Relaxed point defects in CTaNb (Pmc21)

Each is one defect in a periodic cell, named by the atoms that it adds and removes. Nearby atoms may have rearranged, and its site needn't be the most stable one. Unless it was free, the lattice is the bulk crystal's, which may come from another functional.

One C vacancy (C23Nb24Ta24), relaxed in r2SCAN:
71
Lattice="0 -9.9119 0 9.2466 4.956 0 0 0 10.9411" pbc="T T T"
Ta 4.598 -4.976 0.485
Ta 7.696 -4.964 0.495
Ta 1.541 -0.019 0.502
Ta 4.633 -0.008 0.495
Ta 7.731 -0.02 0.485
Ta 1.541 -4.907 0.562
C 0.009 -6.227 1.346
C 3.073 -6.227 1.346
C 3.087 -1.273 1.345
C 9.242 3.683 1.345
C 6.16 -6.228 1.351
C 6.169 -1.272 1.351
Nb 1.541 -7.498 2.227
Nb 1.541 -2.562 2.224
Nb 4.623 -2.555 2.225
Nb 7.716 -2.542 2.237
Nb 4.613 2.414 2.237
Nb 7.706 2.401 2.225
Ta 3.089 -5.029 3.243
Ta 6.168 -5.025 3.235
Ta -0.001 -0.072 3.237
Ta 3.083 -0.072 3.237
Ta 6.161 -0.069 3.235
Ta 9.24 -0.073 3.243
C 1.541 -8.737 4.116
C 1.541 -3.773 4.114
C 4.626 -3.777 4.117
C 7.708 -3.775 4.12
C 4.621 1.181 4.12
C 7.702 1.179 4.117
Nb 0.001 -7.448 4.97
Nb 3.082 -7.448 4.97
Nb 3.086 -2.485 4.967
Nb 6.165 -2.488 4.971
Nb 6.163 2.468 4.971
Nb 9.243 2.471 4.967
Ta 1.541 -4.942 5.954
Ta 4.623 -4.946 5.971
Ta 7.703 -4.946 5.973
Ta 1.541 0.016 5.973
Ta 4.626 0.01 5.973
Ta 7.706 0.01 5.971
C 0.005 -8.636 6.832
C 0.002 -3.686 6.827
C 3.08 -3.686 6.827
C 6.166 -3.686 6.826
C 3.077 1.276 6.832
C 6.163 1.27 6.826
Nb 4.616 -7.36 7.712
Nb 1.541 -7.326 7.672
Nb 1.541 -2.393 7.692
Nb 4.627 -2.409 7.707
Nb 7.713 -2.404 7.712
Nb 7.702 2.547 7.707
Ta 0.034 -4.896 8.681
Ta 3.048 -4.896 8.681
Ta 6.144 -4.884 8.714
Ta 9.243 -4.88 8.716
Ta 3.086 0.076 8.716
Ta 6.185 0.072 8.714
C 4.595 -6.138 9.586
C 1.541 -1.18 9.588
C 4.627 -1.177 9.587
C 7.734 -1.182 9.586
C 7.702 3.779 9.587
Nb 3.085 -2.466 10.431
Nb 6.18 -2.463 10.439
Nb 6.149 2.493 10.439
Nb 9.244 2.49 10.431
Nb 0.005 -7.468 10.46
Nb 3.077 -7.468 10.46
